Relaxed structures: P6/mmm LaGa2(10-12) on F-43m ErNiSb(110)

3 cells of LaGa2(10-12) on 4 of ErNiSb(110), with [10-1-1] along [1-10]; the film is strained by +2.2% and −2.7% in the plane and +0.4% along its normal. The learned potential PET-MAD placed the film on the substrate, for up to three pairs of terminations. DFT then relaxed up to 6 Å on each side of the interface, with the rest of the substrate held and the rest of the film rigid, and the same atoms of each slab alone.

The interface (40 Er, 42 Ga, 21 La, 40 Ni and 40 Sb atoms), relaxed in r2SCAN+rVV10:
183
Lattice="8.8411 0 0 0 12.5032 0 0 0 48" pbc="T T F"
Sb 2.21 0.061 6.897
Sb 6.63 0.061 6.897
Sb 2.21 6.313 6.897
Sb 6.63 6.313 6.897
Er 2.207 3.178 6.952
Er 6.628 3.178 6.952
Er 2.207 9.43 6.952
Er 6.628 9.43 6.952
Ni 4.417 1.495 7.149
Ni 8.838 1.495 7.149
Ni 4.417 7.746 7.149
Ni 8.838 7.746 7.149
Er 0 0.001 9.223
Er 4.421 0.001 9.223
Sb 4.418 3.139 9.199
Sb 8.839 3.139 9.199
Ni 2.21 4.662 9.218
Ni 6.63 4.662 9.218
Er 0 6.253 9.223
Er 4.421 6.253 9.223
Sb 4.418 9.39 9.199
Sb 8.839 9.39 9.199
Ni 2.21 10.914 9.218
Ni 6.63 10.914 9.218
Sb 2.21 0 11.463
Sb 6.631 0 11.463
Ni 0 1.563 11.463
Ni 4.421 1.563 11.463
Er 2.21 3.126 11.463
Er 6.631 3.126 11.463
Sb 2.21 6.252 11.463
Sb 6.631 6.252 11.463
Ni 0 7.814 11.463
Ni 4.421 7.814 11.463
Er 2.21 9.377 11.463
Er 6.631 9.377 11.463
Er 0 0 13.673
Er 4.421 0 13.673
Sb 0 3.126 13.673
Sb 4.421 3.126 13.673
Ni 2.21 4.689 13.673
Ni 6.631 4.689 13.673
Er 0 6.252 13.673
Er 4.421 6.252 13.673
Sb 0 9.377 13.673
Sb 4.421 9.377 13.673
Ni 2.21 10.94 13.673
Ni 6.631 10.94 13.673
Sb 2.21 0 15.883
Sb 6.631 0 15.883
Ni 0 1.563 15.883
Ni 4.421 1.563 15.883
Er 2.21 3.126 15.883
Er 6.631 3.126 15.883
Sb 2.21 6.252 15.883
Sb 6.631 6.252 15.883
Ni 0 7.814 15.883
Ni 4.421 7.814 15.883
Er 2.21 9.377 15.883
Er 6.631 9.377 15.883
Er 0 0 18.093
Er 4.421 0 18.093
Sb 0 3.126 18.093
Sb 4.421 3.126 18.093
Ni 2.21 4.689 18.093
Ni 6.631 4.689 18.093
Er 0 6.252 18.093
Er 4.421 6.252 18.093
Sb 0 9.377 18.093
Sb 4.421 9.377 18.093
Ni 2.21 10.94 18.093
Ni 6.631 10.94 18.093
Sb 2.21 0 20.304
Sb 6.631 0 20.304
Ni 0 1.563 20.304
Ni 4.421 1.563 20.304
Er 2.21 3.126 20.304
Er 6.631 3.126 20.304
Sb 2.21 6.252 20.304
Sb 6.631 6.252 20.304
Ni 0 7.814 20.304
Ni 4.421 7.814 20.304
Er 2.21 9.377 20.304
Er 6.631 9.377 20.304
Sb 4.452 3.126 22.527
Sb 8.834 3.117 22.522
Ni 2.212 4.676 22.492
Ni 6.641 4.678 22.516
Er 0.019 6.246 22.516
Er 4.404 6.241 22.491
Sb 4.428 9.372 22.533
Sb 8.806 9.373 22.531
Ni 2.204 10.909 22.528
Ni 6.621 10.93 22.488
Er 0.043 12.488 22.489
Er 4.37 12.495 22.504
Sb 6.645 0.107 24.514
Sb 6.615 6.332 24.621
Ni 0.015 1.511 24.723
Ni 4.44 1.558 24.714
Er 2.224 3.095 24.67
Sb 2.236 6.27 24.725
Ni 4.425 7.808 24.688
Ni 8.801 7.793 24.742
Er 2.146 9.357 24.72
Er 6.693 3.187 24.85
Er 6.625 9.477 24.845
Sb 2.17 12.481 24.838
Ni 2.32 4.686 26.718
Er 4.737 12.263 26.787
Er 8.679 5.962 26.863
Sb 4.347 9.251 26.854
Ni 2.104 10.896 26.941
Sb 0.179 2.812 27.028
Sb 4.427 2.973 26.971
Er 4.751 6.105 27.04
Er 8.3 12.254 26.964
Sb 8.754 9.224 27.1
Ni 6.87 4.025 27.542
Ni 6.438 10.253 27.942
La 2.289 0.141 28.927
La 2.289 8.206 28.981
La 2.32 4.157 29.202
Ga 5.786 8.256 29.335
Ga 6.137 12.423 29.358
Ga 5.827 4.294 29.571
Ga 4.757 1.983 29.865
Ga 4.506 6.28 30.099
Ga 4.781 10.45 30.135
La 8.014 2.13 30.529
La 8.004 10.369 30.562
La 7.948 6.293 30.689
Ga 2.548 10.44 31.321
Ga 2.572 2.042 31.461
Ga 2.428 6.266 31.494
Ga 1.277 12.482 31.867
Ga 1.351 8.38 32.011
Ga 1.331 4.139 32.089
La 4.743 4.165 32.583
La 4.729 8.346 32.592
La 4.786 12.483 32.571
Ga 8.092 -0.001 33.25
Ga 8.018 4.154 33.215
Ga 8.056 8.357 33.229
Ga 6.939 2.069 33.813
Ga 6.956 10.427 33.843
Ga 6.984 6.261 33.872
La 1.506 2.082 34.538
La 1.506 6.249 34.538
La 1.506 10.417 34.538
Ga 4.853 2.084 35.175
Ga 4.853 6.251 35.175
Ga 4.853 10.419 35.175
Ga 3.749 -0.001 35.822
Ga 3.749 4.167 35.822
Ga 3.749 8.334 35.822
La 7.151 4.165 36.415
La 7.151 8.333 36.415
La 7.151 12.501 36.415
Ga 1.554 4.162 37.061
Ga 1.554 8.33 37.061
Ga 1.554 12.498 37.061
Ga 0.571 2.078 37.942
Ga 0.571 6.246 37.942
Ga 0.571 10.414 37.942
La 3.892 2.079 38.252
La 3.892 6.247 38.252
La 3.892 10.415 38.252
Ga 7.064 2.075 38.88
Ga 7.064 6.242 38.88
Ga 7.064 10.41 38.88
Ga 5.919 4.159 39.511
Ga 5.919 8.327 39.511
Ga 5.919 12.495 39.511
La 0.393 4.16 40.293
La 0.393 8.327 40.293
La 0.393 12.495 40.293
Ga 3.565 4.157 40.514
Ga 3.565 8.325 40.514
Ga 3.565 12.492 40.514
Ga 2.362 2.073 41.052
Ga 2.362 6.241 41.052
Ga 2.362 10.409 41.052

The strained slab of P6/mmm LaGa2(10-12) alone (42 Ga and 21 La atoms), relaxed in r2SCAN+rVV10:
63
Lattice="8.8411 0 0 0 12.5032 0 0 0 25.6" pbc="T T F"
La 2.447 4.122 6.74
La 2.447 8.291 6.74
La 2.447 12.458 6.74
Ga 5.862 4.123 7.363
Ga 5.862 8.29 7.363
Ga 5.862 12.458 7.363
Ga 4.537 2.039 7.601
Ga 4.536 6.207 7.6
Ga 4.537 10.374 7.6
La 7.909 2.039 8.398
La 7.909 6.207 8.398
La 7.908 10.374 8.398
Ga 2.461 2.039 9.109
Ga 2.464 6.207 9.113
Ga 2.465 10.374 9.114
Ga 1.231 4.123 9.6
Ga 1.228 8.291 9.595
Ga 1.23 12.458 9.598
La 4.623 4.123 10.353
La 4.623 8.291 10.353
La 4.623 12.459 10.354
Ga 7.961 4.123 10.915
Ga 7.961 8.29 10.915
Ga 7.961 12.458 10.915
Ga 6.896 2.039 11.585
Ga 6.896 6.207 11.585
Ga 6.896 10.374 11.585
La 1.425 2.038 12.252
La 1.425 6.206 12.252
La 1.425 10.374 12.252
Ga 4.771 2.041 12.888
Ga 4.771 6.208 12.888
Ga 4.771 10.376 12.888
Ga 3.668 4.123 13.536
Ga 3.668 8.291 13.536
Ga 3.668 12.459 13.536
La 7.069 4.122 14.129
La 7.069 8.29 14.129
La 7.069 12.458 14.129
Ga 1.472 4.119 14.775
Ga 1.472 8.287 14.775
Ga 1.472 12.455 14.775
Ga 0.49 2.035 15.656
Ga 0.49 6.203 15.656
Ga 0.49 10.371 15.656
La 3.811 2.036 15.965
La 3.811 6.204 15.965
La 3.811 10.372 15.965
Ga 6.982 2.031 16.593
Ga 6.982 6.199 16.593
Ga 6.982 10.367 16.593
Ga 5.838 4.116 17.225
Ga 5.838 8.284 17.225
Ga 5.838 12.452 17.225
La 0.311 4.117 18.006
La 0.311 8.284 18.006
La 0.311 12.452 18.006
Ga 3.483 4.114 18.227
Ga 3.483 8.281 18.227
Ga 3.483 12.449 18.227
Ga 2.281 2.03 18.766
Ga 2.281 6.198 18.766
Ga 2.281 10.365 18.766

The interface (40 Er, 42 Ga, 21 La, 40 Ni and 40 Sb atoms), relaxed in r2SCAN+rVV10:
183
Lattice="8.8411 0 0 0 12.5032 0 0 0 48" pbc="T T F"
Sb 2.21 0.061 6.945
Sb 6.63 0.061 6.945
Sb 2.21 6.313 6.945
Sb 6.63 6.313 6.945
Er 2.207 3.178 7.001
Er 6.628 3.178 7.001
Er 2.207 9.43 7.001
Er 6.628 9.43 7.001
Ni 4.417 1.495 7.198
Ni 8.838 1.495 7.198
Ni 4.417 7.746 7.198
Ni 8.838 7.746 7.198
Sb 4.418 3.139 9.247
Sb 8.839 3.139 9.247
Sb 4.418 9.39 9.247
Sb 8.839 9.39 9.247
Er 0 0.001 9.272
Er 4.421 0.001 9.272
Ni 2.21 4.662 9.266
Ni 6.63 4.662 9.266
Er 0 6.253 9.272
Er 4.421 6.253 9.272
Ni 2.21 10.914 9.266
Ni 6.63 10.914 9.266
Sb 2.21 0 11.511
Sb 6.631 0 11.511
Ni 0 1.563 11.511
Ni 4.421 1.563 11.511
Er 2.21 3.126 11.511
Er 6.631 3.126 11.511
Sb 2.21 6.252 11.511
Sb 6.631 6.252 11.511
Ni 0 7.814 11.511
Ni 4.421 7.814 11.511
Er 2.21 9.377 11.511
Er 6.631 9.377 11.511
Er 0 0 13.721
Er 4.421 0 13.721
Sb 0 3.126 13.721
Sb 4.421 3.126 13.721
Ni 2.21 4.689 13.721
Ni 6.631 4.689 13.721
Er 0 6.252 13.721
Er 4.421 6.252 13.721
Sb 0 9.377 13.721
Sb 4.421 9.377 13.721
Ni 2.21 10.94 13.721
Ni 6.631 10.94 13.721
Sb 2.21 0 15.932
Sb 6.631 0 15.932
Ni 0 1.563 15.932
Ni 4.421 1.563 15.932
Er 2.21 3.126 15.932
Er 6.631 3.126 15.932
Sb 2.21 6.252 15.932
Sb 6.631 6.252 15.932
Ni 0 7.814 15.932
Ni 4.421 7.814 15.932
Er 2.21 9.377 15.932
Er 6.631 9.377 15.932
Er 0 0 18.142
Er 4.421 0 18.142
Sb 0 3.126 18.142
Sb 4.421 3.126 18.142
Ni 2.21 4.689 18.142
Ni 6.631 4.689 18.142
Er 0 6.252 18.142
Er 4.421 6.252 18.142
Sb 0 9.377 18.142
Sb 4.421 9.377 18.142
Ni 2.21 10.94 18.142
Ni 6.631 10.94 18.142
Sb 2.21 0 20.352
Sb 6.631 0 20.352
Ni 0 1.563 20.352
Ni 4.421 1.563 20.352
Er 2.21 3.126 20.352
Er 6.631 3.126 20.352
Sb 2.21 6.252 20.352
Sb 6.631 6.252 20.352
Ni 0 7.814 20.352
Ni 4.421 7.814 20.352
Er 2.21 9.377 20.352
Er 6.631 9.377 20.352
Ni 6.632 4.644 22.547
Er 0.023 6.222 22.497
Er 4.386 6.225 22.52
Sb 8.824 9.377 22.545
Er 0.028 0 22.579
Er 4.4 0.003 22.598
Sb 4.435 3.11 22.597
Sb 8.833 3.101 22.606
Ni 2.205 4.648 22.575
Sb 4.43 9.382 22.551
Ni 2.207 10.944 22.572
Ni 6.635 10.951 22.556
Sb 6.65 6.333 24.563
Sb 6.681 0.077 24.73
Ni 4.411 7.793 24.688
Ni 8.824 7.802 24.66
Er 2.2 9.348 24.712
Ni 4.434 1.53 24.819
Er 2.221 3.123 24.811
Sb 2.153 6.247 24.755
Er 6.622 9.443 24.816
Ni 0.006 1.528 24.885
Er 6.649 3.222 24.918
Sb 2.167 12.458 24.913
Er 4.601 6.009 26.709
Ni 2.099 4.85 26.946
Sb 8.828 9.212 26.886
Er 4.599 12.203 26.903
Er 8.532 6.163 26.967
Sb 4.373 9.075 26.97
Sb 4.437 3.001 27.092
Sb 0.027 3.067 27.051
Ni 2.175 10.735 27.077
Er 8.604 12.287 27.321
Ni 6.564 10.262 27.7
Ni 6.344 4.478 28.354
Ga 2.074 8.257 28.526
Ga 2.478 12.415 28.845
Ga 2.417 3.826 28.983
Ga 0.964 1.807 29.307
Ga 1.32 6.033 29.38
Ga 1.2 10.412 29.487
Ga 7.569 6.077 29.84
La 4.366 6.111 29.987
La 4.357 10.282 29.965
Ga 7.539 10.372 29.988
La 4.487 1.879 30.083
Ga 7.703 1.924 30.606
Ga 6.675 4.068 31.054
Ga 6.776 8.181 31.123
Ga 6.703 12.317 31.342
La 1.11 8.151 31.69
La 1.142 3.995 31.804
La 1.063 12.381 31.813
Ga 4.488 4.023 32.401
Ga 4.507 8.181 32.353
Ga 4.529 12.333 32.561
Ga 3.36 1.926 33.067
Ga 3.427 6.108 33.14
Ga 3.382 10.24 33.094
La 6.725 6.101 33.618
La 6.732 10.216 33.632
La 6.711 1.956 33.73
Ga 1.256 1.927 34.348
Ga 1.256 6.095 34.348
Ga 1.256 10.262 34.348
Ga 0.153 4.01 34.995
Ga 0.153 8.178 34.995
Ga 0.153 12.345 34.995
La 3.502 4.009 35.63
La 3.502 8.176 35.63
La 3.502 12.344 35.63
Ga 6.834 4.006 36.24
Ga 6.834 8.174 36.24
Ga 6.834 12.341 36.24
Ga 5.786 1.922 36.948
Ga 5.786 6.089 36.948
Ga 5.786 10.257 36.948
La 0.262 1.921 37.44
La 0.262 6.089 37.44
La 0.262 10.256 37.44
Ga 3.641 1.921 38.223
Ga 3.641 6.088 38.223
Ga 3.641 10.256 38.223
Ga 2.43 4.004 38.764
Ga 2.43 8.172 38.764
Ga 2.43 12.34 38.764
La 5.805 4.005 39.427
La 5.805 8.173 39.427
La 5.805 12.341 39.427
Ga 0.297 4.003 40.231
Ga 0.297 8.17 40.231
Ga 0.297 12.338 40.231
Ga 7.801 1.919 40.421
Ga 7.801 6.087 40.421
Ga 7.801 10.255 40.421
La 2.376 1.922 41.036
La 2.376 6.09 41.036
La 2.376 10.258 41.036

The strained slab of P6/mmm LaGa2(10-12) alone (42 Ga and 21 La atoms), relaxed in r2SCAN+rVV10:
63
Lattice="8.8411 0 0 0 12.5032 0 0 0 25.6" pbc="T T F"
Ga 2.477 3.919 6.717
Ga 2.477 8.087 6.718
Ga 2.477 12.255 6.718
Ga 1.259 1.835 7.232
Ga 1.259 6.003 7.232
Ga 1.26 10.171 7.232
La 4.479 1.836 7.51
La 4.478 6.003 7.51
La 4.479 10.171 7.51
Ga 7.773 1.835 8.313
Ga 7.772 6.003 8.313
Ga 7.773 10.171 8.313
Ga 6.629 3.919 8.939
Ga 6.629 8.087 8.939
Ga 6.629 12.255 8.939
La 1.012 3.92 9.558
La 1.012 8.088 9.558
La 1.012 12.255 9.558
Ga 4.335 3.919 9.97
Ga 4.334 8.087 9.969
Ga 4.334 12.255 9.969
Ga 3.397 1.835 10.886
Ga 3.397 6.003 10.886
Ga 3.397 10.171 10.886
La 6.616 1.836 11.402
La 6.616 6.003 11.402
La 6.616 10.171 11.402
Ga 1.182 1.838 12.068
Ga 1.182 6.005 12.068
Ga 1.182 10.173 12.068
Ga 0.079 3.921 12.716
Ga 0.079 8.088 12.716
Ga 0.079 12.256 12.716
La 3.428 3.919 13.35
La 3.428 8.087 13.35
La 3.428 12.255 13.35
Ga 6.76 3.917 13.96
Ga 6.76 8.084 13.96
Ga 6.76 12.252 13.96
Ga 5.711 1.832 14.669
Ga 5.711 6 14.669
Ga 5.711 10.168 14.669
La 0.188 1.832 15.16
La 0.188 5.999 15.16
La 0.188 10.167 15.16
Ga 3.567 1.832 15.944
Ga 3.567 5.999 15.944
Ga 3.567 10.167 15.944
Ga 2.356 3.915 16.484
Ga 2.356 8.083 16.484
Ga 2.356 12.251 16.484
La 5.731 3.916 17.148
La 5.731 8.084 17.148
La 5.731 12.252 17.148
Ga 0.223 3.913 17.951
Ga 0.223 8.081 17.951
Ga 0.223 12.249 17.951
Ga 7.727 1.83 18.142
Ga 7.727 5.998 18.142
Ga 7.727 10.166 18.142
La 2.301 1.833 18.756
La 2.301 6.001 18.756
La 2.301 10.168 18.756
